Relaxed point defects in Pt2AsP3 (P21)

Each is one defect in a periodic cell, named by the atoms that it adds and removes. Nearby atoms may have rearranged, and its site needn't be the most stable one. Unless it was free, the lattice is the bulk crystal's, which may come from another functional.

One interstitial P atom (As8P25Pt16, charge -1), loosely relaxed in r2SCAN:
49
Lattice="-5.7574 5.796 -5.77 -5.7574 -5.796 -5.77 -5.8361 5.796 5.8285" pbc="T T T"
P -9.343 0.674 -7.842
P -10.955 3.427 -7.848
Pt -8.545 -2.853 -7.296
Pt -11.536 0.005 -7.182
Pt -8.682 2.872 -7.23
As -8 -0.607 -6.518
P -12.237 2.238 -6.546
P -5.159 -0.622 -4.975
P -10.938 -0.596 -4.871
As -9.347 2.278 -4.938
P -10.963 5.168 -4.932
P -5.162 5.195 -4.937
Pt -5.888 -2.878 -4.299
Pt -11.653 2.93 -4.298
Pt -5.832 2.932 -4.329
Pt -8.688 0.003 -4.214
Pt -14.525 5.775 -4.179
Pt -8.728 5.809 -4.247
P -6.418 0.637 -3.694
P -6.468 6.459 -3.659
P -8.058 -2.2 -3.615
P -12.221 0.684 -3.626
P -13.799 3.596 -3.631
P -8.036 3.601 -3.617
P -12.266 6.482 -3.608
P -3.459 0.648 -2.16
P -5 3.657 -2.222
P -9.357 0.698 -2.051
P -11.047 3.599 -2.077
P -9.384 6.505 -2.085
P -10.932 9.41 -1.926
Pt -5.634 -0.122 -1.575
Pt -8.863 2.989 -1.501
Pt -8.717 8.704 -1.46
Pt -11.548 0.052 -1.359
Pt -11.572 5.843 -1.4
P -5.423 2.009 -0.934
P -12.241 2.309 -0.753
As -8.068 5.172 -0.757
As -7.985 -0.612 -0.734
As -2.238 -0.641 -0.749
P -12.257 8.091 -0.723
P -7.202 2.315 -0.063
As -3.704 2.3 0.762
As -9.371 8.073 0.825
As -9.489 2.243 0.866
Pt -8.73 5.792 1.535
Pt -5.947 3.107 1.742
P -8.174 3.614 2.24

One interstitial P atom (As8P25Pt16, charge -3), loosely relaxed in r2SCAN:
49
Lattice="-5.7574 5.796 -5.77 -5.7574 -5.796 -5.77 -5.8361 5.796 5.8285" pbc="T T T"
P -9.317 0.64 -7.918
P -10.878 3.523 -7.882
Pt -8.652 2.851 -7.306
Pt -11.498 0.008 -7.241
As -7.998 -0.66 -6.564
P -12.115 2.235 -6.603
P -6.492 2.13 -6.456
P -5.161 5.129 -5.114
P -5.123 -0.638 -4.986
As -9.363 2.246 -5.017
P -10.94 5.184 -4.986
P -10.912 -0.645 -4.898
Pt -5.842 -2.865 -4.332
Pt -8.679 -0.026 -4.262
Pt -11.625 2.961 -4.348
Pt -14.507 5.76 -4.265
Pt -5.887 2.898 -4.234
Pt -8.699 5.784 -4.243
P -6.417 0.601 -3.71
P -12.267 0.774 -3.702
P -8.065 3.565 -3.656
P -12.242 6.431 -3.7
P -6.425 6.446 -3.705
P -8.045 -2.255 -3.621
P -13.82 3.582 -3.63
P -3.536 0.632 -2.095
P -9.379 0.675 -2.096
P -10.977 3.59 -2.084
P -5.179 3.552 -2.105
P -9.349 6.448 -2.084
Pt -5.751 0.007 -1.514
Pt -8.721 2.868 -1.52
Pt -2.935 2.901 -1.534
Pt -11.668 0.342 -1.392
Pt -11.547 5.813 -1.439
Pt -8.597 8.581 -1.429
P -10.716 9.321 -1.111
P -6.489 2.202 -0.955
As -8.018 -0.649 -0.773
As -8.029 5.129 -0.759
As -2.208 -0.662 -0.715
P -12.299 2.449 -0.742
As -3.591 2.238 0.77
As -9.385 2.27 0.813
As -9.372 8.007 0.895
Pt -5.939 2.759 1.199
Pt -8.715 5.766 1.54
P -7.949 3.594 2.195
P -5.75 4.242 2.913

One interstitial P atom (As8P25Pt16, charge +4, atomic moments summing to 0.7 μB), loosely relaxed in r2SCAN:
49
Lattice="-5.7574 5.796 -5.77 -5.7574 -5.796 -5.77 -5.8361 5.796 5.8285" pbc="T T T"
P -10.865 -0.626 -10.755
P -9.291 0.609 -7.913
P -10.769 2.656 -7.939
Pt -8.63 -2.851 -7.272
Pt -11.524 0.02 -7.196
Pt -8.535 2.807 -7.242
As -7.978 -0.624 -6.515
P -12.279 2.254 -6.473
P -5.264 -0.576 -5.026
P -10.925 -0.625 -4.927
As -9.313 2.253 -4.949
P -10.94 5.185 -4.928
Pt -5.846 -2.969 -4.38
Pt -11.613 2.927 -4.294
Pt -5.805 2.948 -4.314
Pt -8.688 5.778 -4.254
Pt -8.683 -0.014 -4.228
Pt -14.461 5.785 -4.236
P -6.49 0.755 -3.678
P -6.454 6.369 -3.716
P -12.209 6.469 -3.675
P -8.015 -2.239 -3.631
P -12.198 0.654 -3.639
P -13.795 3.593 -3.608
P -8.01 3.583 -3.636
P -4.675 -1.053 -2.896
P -9.359 0.695 -2.082
P -10.937 3.569 -2.08
P -5.154 3.576 -2.069
P -9.352 6.493 -2.102
P -10.918 9.373 -2.056
P -3.462 0.762 -2
Pt -8.692 2.912 -1.483
Pt -11.541 5.846 -1.452
Pt -8.676 8.683 -1.472
Pt -11.54 0.03 -1.412
Pt -5.799 0.194 -1.378
As -8.038 -0.608 -0.755
P -12.227 2.289 -0.812
P -6.468 2.39 -0.756
P -12.16 8.09 -0.764
As -2.196 -0.667 -0.737
As -8.06 5.177 -0.74
As -9.35 2.246 0.779
As -3.57 2.271 0.802
As -9.359 8.071 0.844
Pt -5.834 2.957 1.481
Pt -8.713 5.766 1.595
P -8 3.516 2.161

One interstitial P atom (As8P25Pt16, charge -2, atomic moments summing to 0.7 μB), loosely relaxed in r2SCAN:
49
Lattice="-5.7574 5.796 -5.77 -5.7574 -5.796 -5.77 -5.8361 5.796 5.8285" pbc="T T T"
P -9.316 0.65 -7.925
P -10.876 3.529 -7.88
Pt -8.64 2.855 -7.298
Pt -11.494 0.011 -7.24
As -8.007 -0.646 -6.569
P -12.11 2.239 -6.607
P -6.487 2.119 -6.45
P -5.159 5.122 -5.118
P -5.133 -0.646 -4.977
As -9.356 2.25 -5.011
P -10.944 5.188 -4.971
P -10.923 -0.624 -4.913
Pt -5.838 -2.864 -4.336
Pt -8.689 -0.025 -4.265
Pt -11.622 2.961 -4.35
Pt -14.506 5.758 -4.27
Pt -5.884 2.891 -4.23
Pt -8.692 5.782 -4.248
P -6.429 0.599 -3.7
P -12.275 0.773 -3.715
P -8.058 3.564 -3.655
P -12.244 6.441 -3.693
P -6.422 6.443 -3.71
P -8.044 -2.255 -3.62
P -13.817 3.581 -3.631
P -3.556 0.645 -2.106
P -9.383 0.681 -2.102
P -10.967 3.584 -2.085
P -5.171 3.554 -2.102
P -9.343 6.441 -2.085
Pt -5.758 0.005 -1.498
Pt -8.714 2.869 -1.517
Pt -2.921 2.901 -1.529
Pt -11.681 0.328 -1.415
Pt -11.547 5.803 -1.434
Pt -8.59 8.576 -1.426
P -10.708 9.291 -1.099
P -6.483 2.208 -0.946
As -8.03 -0.653 -0.78
As -8.026 5.126 -0.761
As -2.244 -0.64 -0.738
P -12.285 2.434 -0.746
As -3.584 2.239 0.77
As -9.382 2.267 0.812
As -9.369 8.002 0.898
Pt -5.934 2.786 1.202
Pt -8.721 5.761 1.537
P -7.958 3.589 2.191
P -5.752 4.238 2.939

Pt in place of one As atom (As7P24Pt17, charge -3), loosely relaxed in r2SCAN:
48
Lattice="-5.7574 5.796 -5.77 -5.7574 -5.796 -5.77 -5.8361 5.796 5.8285" pbc="T T T"
P -10.855 -0.593 -10.706
P -12.169 0.645 -9.44
P -9.308 0.637 -7.901
P -10.937 3.536 -7.836
Pt -8.673 2.858 -7.317
Pt -11.509 0.016 -7.203
P -12.196 2.265 -6.561
As -8 -0.669 -6.53
As -9.32 2.231 -5.005
P -5.148 -0.656 -4.942
P -10.93 5.149 -4.915
Pt -5.814 2.919 -4.353
Pt -5.898 -2.862 -4.252
Pt -11.598 2.876 -4.282
Pt -8.672 5.767 -4.267
Pt -8.705 -0.017 -4.21
Pt -14.443 5.596 -4.129
P -6.427 0.638 -3.678
P -7.984 3.577 -3.737
P -8.073 -2.225 -3.626
P -13.774 3.462 -3.582
P -12.235 6.401 -3.646
P -3.557 0.637 -2.12
P -5.13 3.529 -2.096
P -9.343 6.446 -2.092
P -10.975 9.33 -2.063
P -9.329 0.723 -1.984
P -10.914 3.532 -2.04
Pt -8.62 2.943 -1.632
Pt -2.876 2.827 -1.496
Pt -8.704 8.658 -1.476
Pt -11.541 0.017 -1.397
Pt -5.757 0.009 -1.426
Pt -11.544 5.8 -1.411
As -2.242 -0.678 -0.807
P -6.45 2.281 -0.834
As -8.033 5.137 -0.759
P -12.241 8.063 -0.793
As -8.036 -0.658 -0.702
P -12.203 2.264 -0.731
Pt -9.411 2.102 0.679
As -3.578 2.253 0.818
As -9.362 8.026 0.833
P -5.192 5.16 0.852
Pt -5.885 2.894 1.448
Pt -8.733 5.748 1.539
P -8.222 3.437 2.013
P -6.463 6.407 2.128

Pt in place of one As atom (As7P24Pt17, charge -4, atomic moments summing to 0.7 μB), loosely relaxed in r2SCAN:
48
Lattice="-5.7574 5.796 -5.77 -5.7574 -5.796 -5.77 -5.8361 5.796 5.8285" pbc="T T T"
P -10.846 -0.585 -10.705
P -12.159 0.653 -9.447
P -9.301 0.64 -7.909
P -10.941 3.535 -7.855
Pt -8.659 2.855 -7.321
Pt -11.505 0.021 -7.207
P -12.199 2.273 -6.563
As -8.001 -0.669 -6.529
As -9.321 2.233 -5.01
P -5.153 -0.668 -4.939
P -10.926 5.146 -4.914
Pt -5.814 2.92 -4.351
Pt -5.937 -2.849 -4.262
Pt -11.594 2.875 -4.273
Pt -8.666 5.764 -4.266
Pt -8.708 -0.014 -4.208
Pt -14.434 5.596 -4.133
P -6.43 0.638 -3.68
P -7.982 3.575 -3.736
P -12.229 6.402 -3.65
P -8.09 -2.216 -3.613
P -13.777 3.459 -3.578
P -3.553 0.632 -2.116
P -5.125 3.529 -2.097
P -9.342 6.448 -2.09
P -10.976 9.329 -2.06
P -9.332 0.73 -1.988
P -10.909 3.53 -2.031
Pt -8.612 2.942 -1.63
Pt -2.875 2.825 -1.492
Pt -8.718 8.664 -1.467
Pt -11.542 0.018 -1.398
Pt -5.757 0.008 -1.426
Pt -11.543 5.799 -1.411
As -2.238 -0.682 -0.808
P -6.448 2.288 -0.827
As -8.028 5.139 -0.757
P -12.24 8.059 -0.792
As -8.038 -0.65 -0.706
P -12.183 2.266 -0.72
Pt -9.455 2.084 0.667
As -3.578 2.253 0.818
As -9.364 8.021 0.842
P -5.197 5.161 0.853
Pt -5.875 2.897 1.456
Pt -8.729 5.747 1.543
P -8.216 3.411 1.992
P -6.464 6.404 2.127

Pt in place of one P atom (As8P23Pt17, charge -3), loosely relaxed in r2SCAN:
48
Lattice="-5.7574 5.796 -5.77 -5.7574 -5.796 -5.77 -5.8361 5.796 5.8285" pbc="T T T"
P -9.304 0.65 -7.898
P -10.917 3.551 -7.81
Pt -8.648 2.861 -7.277
Pt -11.502 0.067 -7.202
P -12.209 2.28 -6.552
As -7.975 -0.647 -6.533
As -9.34 2.272 -4.963
P -5.209 5.155 -4.951
P -10.9 -0.506 -4.948
P -11.04 5.192 -4.855
P -5.111 -0.649 -4.842
Pt -5.822 -2.871 -4.278
Pt -11.641 2.917 -4.269
Pt -5.854 2.907 -4.318
Pt -14.579 5.72 -4.253
Pt -8.662 0.013 -4.235
Pt -8.697 5.779 -4.206
P -6.428 6.436 -3.688
P -8.024 -2.22 -3.636
P -12.214 0.672 -3.634
P -6.413 0.658 -3.632
P -13.839 3.574 -3.604
P -8.037 3.563 -3.624
Pt -12.168 6.578 -3.55
P -9.355 0.663 -2.064
P -3.57 0.661 -2.071
P -5.17 3.555 -2.06
P -10.961 9.346 -2.084
P -10.956 3.546 -2.006
P -9.401 6.443 -2.045
Pt -8.692 2.874 -1.454
Pt -2.906 2.876 -1.48
Pt -8.712 8.67 -1.473
Pt -11.565 0.026 -1.388
Pt -5.763 0.004 -1.402
Pt -11.465 5.716 -1.199
As -2.257 -0.654 -0.753
P -12.213 8.001 -0.828
As -8.055 -0.655 -0.738
P -12.237 2.275 -0.743
P -6.437 2.3 -0.739
As -8.026 5.169 -0.722
As -9.372 2.246 0.845
As -3.605 2.283 0.82
As -9.397 8.044 0.847
Pt -5.829 3.159 1.404
Pt -8.729 5.766 1.612
P -8.027 3.544 2.159

Pt in place of one P atom (As8P23Pt17, charge -2, atomic moments summing to 2.3 μB), loosely relaxed in r2SCAN:
48
Lattice="-5.7574 5.796 -5.77 -5.7574 -5.796 -5.77 -5.8361 5.796 5.8285" pbc="T T T"
P -9.299 0.638 -7.897
P -10.902 3.512 -7.883
Pt -8.63 2.856 -7.293
Pt -11.492 -0.025 -7.21
As -7.952 -0.649 -6.57
P -12.169 2.243 -6.574
Pt -5.086 -0.695 -4.984
As -9.299 2.229 -4.985
P -10.91 5.14 -4.96
P -5.111 5.136 -4.957
P -10.902 -0.647 -4.93
Pt -5.868 -3.061 -4.274
Pt -8.661 -0.05 -4.253
Pt -11.571 2.91 -4.287
Pt -5.794 2.902 -4.331
Pt -8.671 5.723 -4.247
Pt -14.454 5.756 -4.243
P -8.001 -2.286 -3.652
P -6.37 0.604 -3.706
P -7.994 3.526 -3.653
P -6.415 6.335 -3.665
P -12.218 6.445 -3.727
P -12.102 0.65 -3.64
P -13.779 3.546 -3.63
P -9.316 0.647 -2.09
P -3.502 0.65 -2.123
P -5.131 3.515 -2.086
P -9.345 6.44 -2.093
P -10.93 9.325 -2.063
P -10.938 3.57 -2.023
Pt -11.572 5.869 -1.56
Pt -8.667 2.86 -1.487
Pt -2.86 2.857 -1.516
Pt -8.67 8.644 -1.487
Pt -11.502 0.003 -1.409
Pt -5.723 0.005 -1.446
As -8.005 -0.667 -0.767
As -2.211 -0.664 -0.784
P -12.214 2.246 -0.757
P -6.412 2.242 -0.824
P -12.215 8.052 -0.799
As -8.034 5.134 -0.731
As -3.561 2.216 0.785
As -9.379 2.253 0.821
As -9.331 8 0.831
Pt -5.847 2.891 1.451
Pt -8.531 5.795 1.604
P -8.032 3.547 2.147

As in place of one Pt atom (As9P24Pt15, charge +3), loosely relaxed in r2SCAN:
48
Lattice="-5.7574 5.796 -5.77 -5.7574 -5.796 -5.77 -5.8361 5.796 5.8285" pbc="T T T"
P -12.172 0.646 -9.444
P -9.329 0.542 -7.891
P -11.014 3.562 -7.868
As -8.661 2.837 -7.285
Pt -11.503 0.022 -7.193
P -12.201 2.267 -6.565
As -7.972 -0.668 -6.533
P -5.13 -0.632 -4.956
P -5.124 5.152 -4.952
P -10.927 5.166 -4.924
As -9.353 2.217 -4.833
Pt -5.824 -2.89 -4.317
Pt -11.62 2.924 -4.285
Pt -5.814 2.917 -4.312
Pt -8.663 -0.047 -4.24
Pt -14.457 5.758 -4.221
Pt -8.68 5.772 -4.228
P -6.408 0.636 -3.665
P -12.206 0.653 -3.652
P -7.981 3.593 -3.678
P -8.021 -2.25 -3.633
P -13.805 3.55 -3.602
P -12.2 6.434 -3.645
P -9.35 0.631 -2.071
P -3.556 0.672 -2.106
P -5.139 3.54 -2.063
P -9.353 6.467 -2.074
P -10.951 3.538 -2.047
P -10.933 9.323 -2.045
Pt -8.689 2.86 -1.488
Pt -2.886 2.865 -1.507
Pt -8.686 8.66 -1.476
Pt -11.534 -0.002 -1.416
Pt -5.742 0.017 -1.429
Pt -11.531 5.802 -1.403
As -2.21 -0.569 -0.758
P -12.233 2.255 -0.778
P -6.424 2.26 -0.803
As -8.028 5.152 -0.761
As -8.022 -0.667 -0.749
P -12.122 8.021 -0.74
As -3.573 2.249 0.792
As -9.36 8.046 0.826
As -9.389 2.217 0.862
P -5.167 5.153 0.85
Pt -5.853 2.904 1.483
Pt -8.715 5.776 1.564
P -8.012 3.608 2.015

Pt in place of one As atom (As17P54Pt37, charge +3), relaxed in r2SCAN:
108
Lattice="-11.5935 5.796 0.0585 0.0393 -11.592 -5.7992 -5.8755 0 11.6277" pbc="T T T"
As -3.529 -9.36 -5.002
Pt -5.811 -8.682 -4.322
Pt -0.086 -8.647 -4.302
Pt -8.62 -5.901 -4.216
P -2.245 -8.032 -3.665
P -6.382 -5.183 -3.672
P -7.996 -8.072 -3.643
P -12.215 -5.15 -3.639
P -5.148 -8.052 -2.065
P -9.343 -5.158 -2.07
P -3.538 -5.135 -2.103
P -5.153 -2.256 -2.068
P -10.974 -2.238 -2.017
Pt -2.891 -8.731 -1.498
Pt -8.701 -2.944 -1.492
Pt -2.891 -2.931 -1.502
Pt -11.541 -5.783 -1.397
Pt -5.735 -5.786 -1.433
Pt -11.541 0.027 -1.401
P -6.419 -9.335 -0.808
As -2.237 -6.449 -0.784
P -12.227 -3.541 -0.767
P -6.431 -3.537 -0.814
P -0.631 -3.527 -0.838
As -8.033 -0.664 -0.763
As -2.229 -0.654 -0.788
As -8.028 -6.455 -0.748
As -3.573 -9.357 0.805
As -9.366 -3.557 0.838
As -3.573 -3.549 0.807
As -9.373 2.242 0.826
P -10.971 -6.437 0.885
P -5.174 -6.426 0.853
P -10.97 -0.629 0.883
P -5.172 -0.638 0.853
P -10.959 5.181 0.899
Pt -5.86 -8.676 1.482
Pt -2.909 -5.821 1.519
Pt -11.654 -2.879 1.511
Pt -5.864 -2.879 1.476
Pt -8.705 -0.035 1.546
Pt -2.911 -0.037 1.52
Pt -11.658 2.922 1.512
Pt -14.497 -5.833 1.585
Pt -8.705 -5.833 1.55
P -12.233 -5.157 2.149
P -6.445 -5.151 2.114
P -13.847 -2.226 2.148
P -8.055 -2.239 2.149
P -2.257 -2.237 2.124
P -6.443 0.638 2.113
P -12.241 0.651 2.141
P -8.051 -8.034 2.151
P -5.191 -8.032 3.72
P -9.369 -5.136 3.72
P -3.58 -5.126 3.686
P -5.189 -2.25 3.733
P -9.368 0.66 3.721
P -3.58 0.657 3.692
P -10.983 -8.052 3.764
P -15.156 -5.127 3.764
P -10.98 -2.247 3.763
P -10.989 3.547 3.766
Pt -8.725 -8.727 4.324
Pt -14.491 -2.896 4.289
Pt -8.722 -2.931 4.325
Pt -2.929 -2.929 4.298
Pt -8.724 2.865 4.328
Pt -11.563 -5.784 4.393
Pt -5.778 -5.774 4.362
Pt -11.565 0.024 4.39
Pt -5.776 0.016 4.367
P -6.447 -9.318 4.996
As -8.069 -6.45 5.041
P -12.247 -3.54 5.01
P -6.458 -3.535 4.989
As -8.068 -0.656 5.043
As -13.858 -0.638 5.05
P -12.258 2.262 5.017
As -13.854 -6.463 5.072
As -13.875 5.14 5.077
As -9.4 -3.554 6.633
As -9.399 2.24 6.635
P -10.994 -6.439 6.676
P -5.226 -6.425 6.65
Pt -15.16 -3.519 6.693
P -11.004 -0.642 6.681
P -5.209 -0.634 6.66
As -15.2 2.245 6.663
Pt -11.703 -2.893 7.303
Pt -5.897 -2.876 7.283
Pt -8.742 -0.037 7.349
Pt -11.693 2.908 7.309
Pt -8.742 -5.827 7.35
Pt -14.551 -0.044 7.373
P -6.483 -5.143 7.918
P -12.281 0.636 7.936
P -6.48 0.644 7.922
P -13.897 -2.25 7.968
P -8.092 -2.24 7.953
P -13.884 3.555 7.981
P -15.214 0.656 9.549
P -9.413 0.658 9.519
P -16.82 3.552 9.598
Pt -14.562 2.86 10.15
Pt -11.613 0.012 10.189
Pt -5.804 0.029 10.177
P -12.3 2.255 10.814

As in place of one Pt atom (As19P54Pt35, charge +4, atomic moments summing to 0.7 μB), relaxed in r2SCAN:
108
Lattice="-11.5935 5.796 0.0585 0.0393 -11.592 -5.7992 -5.8755 0 11.6277" pbc="T T T"
As -3.527 -9.35 -4.993
Pt -0.032 -8.673 -4.351
Pt -5.811 -8.677 -4.313
Pt -8.651 -5.831 -4.249
P -2.224 -8.031 -3.68
P -6.383 -5.158 -3.685
P -12.206 -5.148 -3.655
P -7.999 -8.036 -3.644
P -5.144 -8.053 -2.064
P -9.358 -5.239 -2.09
P -3.522 -5.131 -2.105
P -5.128 -2.252 -2.058
P -11.043 -2.214 -2.064
Pt -2.894 -8.723 -1.499
As -8.677 -2.943 -1.489
Pt -2.876 -2.928 -1.493
Pt -11.537 -5.77 -1.392
Pt -5.707 -5.783 -1.431
Pt -11.548 0.032 -1.393
P -6.42 -9.329 -0.803
As -2.24 -6.448 -0.775
P -6.322 -3.563 -0.771
P -12.23 -3.523 -0.774
P -0.623 -3.52 -0.826
As -2.225 -0.654 -0.778
As -8.003 -6.452 -0.738
As -8.004 -0.557 -0.725
As -3.565 -9.349 0.81
As -3.551 -3.545 0.824
As -9.366 2.256 0.848
P -10.969 -6.431 0.896
P -5.159 -6.432 0.862
As -9.389 -3.569 0.95
P -10.977 -0.616 0.899
P -5.159 -0.629 0.868
P -10.964 5.168 0.886
Pt -5.854 -8.672 1.486
Pt -2.902 -5.822 1.533
Pt -11.659 -2.864 1.528
Pt -5.843 -2.873 1.496
Pt -2.904 -0.03 1.526
Pt -11.651 2.927 1.52
Pt -14.494 -5.826 1.585
Pt -8.694 -5.836 1.558
Pt -8.709 -0.019 1.566
P -6.43 -5.155 2.129
P -2.245 -2.228 2.137
P -6.439 0.649 2.125
P -8.044 -8.038 2.159
P -12.238 -5.149 2.155
P -13.853 -2.232 2.187
P -8.034 -2.218 2.161
P -12.244 0.66 2.159
P -5.184 -8.042 3.737
P -9.37 -5.139 3.737
P -3.578 -5.123 3.701
P -5.181 -2.246 3.747
P -9.37 0.67 3.737
P -3.578 0.668 3.696
P -10.978 -8.044 3.767
P -15.169 -5.128 3.754
P -10.983 -2.24 3.778
P -10.984 3.544 3.771
Pt -8.722 -8.726 4.328
Pt -8.722 -2.929 4.334
Pt -2.924 -2.925 4.308
Pt -8.721 2.869 4.331
Pt -11.568 -5.78 4.402
Pt -5.771 -5.773 4.372
Pt -14.519 -2.925 4.358
Pt -11.566 0.03 4.403
Pt -5.77 0.02 4.374
P -6.461 -9.326 4.988
As -8.062 -6.454 5.047
P -12.254 -3.536 5.019
P -6.46 -3.53 4.999
P -12.259 2.268 5.029
As -13.863 -6.448 5.073
As -8.062 -0.654 5.051
As -13.864 -0.644 5.069
As -13.869 5.147 5.078
As -9.391 -3.549 6.645
As -9.399 2.247 6.637
P -10.995 -6.436 6.682
P -5.215 -6.416 6.655
As -15.214 -3.566 6.667
P -10.998 -0.626 6.687
P -5.207 -0.63 6.659
As -15.197 2.255 6.673
Pt -8.739 -5.828 7.35
Pt -11.683 -2.883 7.307
Pt -5.892 -2.875 7.288
Pt -11.689 2.921 7.316
Pt -14.541 -0.021 7.389
Pt -8.739 -0.029 7.356
P -6.484 -5.14 7.922
P -13.85 -2.203 7.867
P -6.475 0.649 7.921
P -12.268 0.657 7.945
P -8.083 -2.23 7.96
P -13.88 3.564 7.992
P -9.401 0.665 9.526
P -15.222 0.672 9.555
P -16.817 3.552 9.599
Pt -11.596 0.023 10.193
Pt -5.809 0.025 10.169
Pt -14.557 2.871 10.165
P -12.292 2.272 10.826

One As vacancy (As17P54Pt36, charge +3), relaxed in r2SCAN:
107
Lattice="-11.5935 5.796 0.0585 0.0393 -11.592 -5.7992 -5.8755 0 11.6277" pbc="T T T"
As -3.519 -9.372 -5.003
Pt -5.802 -8.674 -4.317
Pt -0.102 -8.658 -4.306
Pt -8.641 -5.902 -4.225
P -7.987 -8.084 -3.657
P -6.405 -5.208 -3.664
P -2.258 -8.043 -3.638
P -12.226 -5.151 -3.631
P -5.144 -8.056 -2.052
P -9.361 -5.166 -2.092
P -3.544 -5.141 -2.103
P -5.163 -2.263 -2.065
P -11.002 -2.239 -2.03
Pt -2.884 -8.733 -1.474
Pt -8.713 -2.941 -1.548
Pt -2.9 -2.937 -1.507
Pt -11.547 -5.777 -1.39
Pt -5.739 -5.784 -1.431
Pt -11.545 0.022 -1.395
P -6.432 -9.333 -0.799
As -8.03 -6.442 -0.75
As -2.238 -6.445 -0.774
P -6.445 -3.542 -0.806
P -0.639 -3.522 -0.828
As -2.235 -0.662 -0.785
As -8.036 -0.648 -0.762
P -12.232 -3.54 -0.746
As -3.586 -9.368 0.832
As -9.372 -3.556 0.82
As -3.581 -3.549 0.804
P -5.172 -0.636 0.848
As -9.387 2.241 0.817
P -10.969 -6.439 0.879
P -5.18 -6.424 0.853
P -10.974 -0.622 0.885
P -10.956 5.215 0.886
Pt -5.864 -8.68 1.489
Pt -8.712 -5.835 1.548
Pt -2.922 -5.82 1.528
Pt -11.657 -2.885 1.529
Pt -5.871 -2.882 1.482
Pt -8.71 -0.034 1.549
Pt -2.912 -0.043 1.527
Pt -11.663 2.929 1.519
Pt -14.5 -5.842 1.596
P -6.456 -5.157 2.126
P -13.843 -2.21 2.144
P -8.06 -2.242 2.149
P -2.259 -2.241 2.128
P -6.441 0.632 2.127
P -8.052 -8.038 2.152
P -12.242 -5.178 2.159
P -12.247 0.654 2.152
P -5.174 -8.048 3.731
P -9.375 -5.146 3.719
P -3.592 -5.123 3.691
P -5.194 -2.259 3.729
P -3.586 0.65 3.711
P -9.376 0.663 3.726
P -10.976 -8.068 3.751
P -15.173 -5.134 3.8
P -10.974 -2.257 3.768
P -10.996 3.545 3.76
Pt -8.717 -8.731 4.325
Pt -14.496 -2.92 4.284
Pt -8.73 -2.941 4.324
Pt -2.937 -2.935 4.301
Pt -8.727 2.88 4.323
Pt -11.563 -5.795 4.397
Pt -5.777 -5.777 4.364
Pt -11.572 0.021 4.388
Pt -5.783 0.013 4.369
P -6.425 -9.327 5.016
As -8.064 -6.457 5.037
P -12.273 -3.556 4.988
P -6.474 -3.535 4.996
As -13.856 -0.659 5.031
As -8.07 -0.662 5.039
P -12.271 2.265 5.023
As -13.856 -6.471 5.086
As -13.876 5.131 5.086
P -5.238 -6.446 6.636
As -9.426 -3.561 6.636
As -9.403 2.234 6.633
P -10.986 -6.437 6.671
P -11.01 -0.646 6.662
P -5.212 -0.641 6.656
As -15.208 2.22 6.666
Pt -11.769 -2.908 7.295
Pt -5.903 -2.891 7.283
Pt -8.75 -0.047 7.344
Pt -11.7 2.903 7.301
Pt -8.733 -5.842 7.351
Pt -14.553 -0.101 7.365
P -6.478 -5.152 7.928
P -12.271 0.626 7.943
P -6.491 0.631 7.927
P -8.099 -2.251 7.951
P -13.844 -2.193 8.027
P -13.89 3.544 7.978
P -15.229 0.651 9.54
P -9.414 0.652 9.518
P -16.823 3.54 9.586
Pt -14.562 2.854 10.148
Pt -11.616 0.012 10.191
Pt -5.818 0.019 10.172
P -12.295 2.256 10.821
